Relaxed structures: Pbcn AlTaO4(010) on P42/mnm FeF2(001)

1 cell of AlTaO4(010) on 1 of FeF2(001), with [001] along [100]; the film is strained by +3.5% and −2.8% in the plane and −0.2% along its normal. The learned potential PET-MAD placed the film on the substrate, for up to three pairs of terminations. DFT then relaxed up to 6 Å on each side of the interface, with the rest of the substrate held and the rest of the film rigid, and the same atoms of each slab alone.

The interface (8 Al, 28 F, 14 Fe, 32 O and 8 Ta atoms), relaxed in r2SCAN+rVV10:
90
Lattice="4.6183 0 0 0 4.6183 0 0 0 57.6" pbc="T T F"
F 3.611 1.003 6.817
F 1.008 3.615 6.818
Fe 2.311 2.31 7.034
Fe 0 0.001 8.312
F 1.37 1.374 8.51
F 3.249 3.243 8.511
F 3.713 0.908 9.999
F 0.909 3.716 9.998
Fe 2.308 2.31 10.074
Fe 0 0 11.595
F 1.391 1.391 11.595
F 3.227 3.227 11.595
F 3.7 0.918 13.261
Fe 2.309 2.309 13.261
F 0.918 3.7 13.261
Fe 0 0 14.926
F 1.391 1.391 14.926
F 3.227 3.227 14.926
F 3.7 0.918 16.591
Fe 2.309 2.309 16.591
F 0.918 3.7 16.591
Fe 0 0 18.257
F 1.391 1.391 18.257
F 3.227 3.227 18.257
F 3.7 0.918 19.922
Fe 2.309 2.309 19.922
F 0.918 3.7 19.922
Fe 0 0 21.587
F 1.391 1.391 21.587
F 3.227 3.227 21.587
F 3.7 0.918 23.252
Fe 2.309 2.309 23.252
F 0.918 3.7 23.252
Fe 4.617 0 24.886
F 1.391 1.387 24.884
F 3.224 3.233 24.885
F 3.705 0.923 26.526
Fe 2.308 2.309 26.516
F 0.909 3.694 26.526
Fe 4.617 0 28.188
F 1.453 1.425 28.203
F 3.163 3.192 28.203
O 3.627 1.032 29.601
O 0.987 3.586 29.602
Al 2.308 2.309 29.682
Ta 4.617 0 30.882
O 1.451 1.37 31.051
O 3.163 3.248 31.051
O 3.816 1.017 32.494
O 0.799 3.601 32.494
Ta 2.307 2.309 32.705
Al 4.617 0.001 33.851
O 1.509 1.076 33.942
O 3.106 3.542 33.942
O 3.812 1.084 35.222
O 0.803 3.533 35.222
Al 2.308 4.618 35.332
Ta 4.616 2.311 36.46
O 1.514 1.025 36.699
O 3.098 3.595 36.7
O 3.833 1.275 38.095
O 0.778 3.343 38.093
Ta 2.303 0.002 38.332
Al 4.615 2.311 39.461
O 1.523 1.242 39.567
O 3.09 3.381 39.567
O 3.832 1.242 40.846
O 0.78 3.379 40.846
Al 2.307 2.312 40.953
Ta 4.615 0.002 42.08
O 1.526 1.273 42.318
O 3.087 3.345 42.32
O 3.826 1.027 43.712
O 0.788 3.592 43.713
Ta 2.308 2.309 43.952
Al 4.617 0.001 45.081
O 1.503 1.083 45.19
O 3.111 3.534 45.191
O 3.807 1.077 46.454
O 0.809 3.541 46.453
Al 2.308 0 46.611
Ta 4.615 2.312 47.64
O 1.476 1.011 47.964
O 3.136 3.601 47.96
O 3.724 1.332 49.33
O 0.886 3.286 49.328
Ta 2.302 0.004 49.696
Al 4.613 2.313 50.504
O 1.265 1.081 50.872
O 3.34 3.54 50.868

The strained slab of Pbcn AlTaO4(010) alone (8 Al, 32 O and 8 Ta atoms), relaxed in r2SCAN+rVV10:
48
Lattice="4.6183 0 0 0 4.6183 0 0 0 34.56" pbc="T T F"
O 3.577 1.081 6.622
O 1.039 3.537 6.621
Al 2.308 2.309 6.989
Ta 4.617 4.618 7.789
O 1.418 1.336 8.171
O 3.196 3.283 8.171
O 3.788 1.014 9.526
O 0.825 3.608 9.525
Ta 2.307 2.309 9.85
Al 4.616 0.001 10.872
O 1.495 1.074 11.039
O 3.118 3.546 11.039
O 3.811 1.085 12.295
O 0.802 3.534 12.295
Al 2.307 0.001 12.405
Ta 4.615 2.312 13.534
O 1.514 1.026 13.773
O 3.098 3.596 13.774
O 3.832 1.276 15.169
O 0.778 3.344 15.166
Ta 2.302 0.003 15.406
Al 4.615 2.311 16.534
O 1.522 1.243 16.641
O 3.09 3.382 16.64
O 3.832 1.243 17.919
O 0.78 3.38 17.919
Al 2.307 2.313 18.026
Ta 4.614 0.003 19.153
O 1.525 1.274 19.391
O 3.086 3.346 19.394
O 3.826 1.028 20.786
O 0.787 3.593 20.786
Ta 2.307 2.311 21.026
Al 4.616 0.002 22.154
O 1.502 1.084 22.263
O 3.111 3.535 22.264
O 3.806 1.078 23.527
O 0.808 3.542 23.527
Al 2.307 0.001 23.684
Ta 4.615 2.313 24.714
O 1.475 1.012 25.038
O 3.135 3.602 25.034
O 3.724 1.333 26.404
O 0.885 3.287 26.401
Ta 2.301 0.005 26.77
Al 4.612 2.314 27.578
O 1.264 1.082 27.946
O 3.339 3.541 27.942
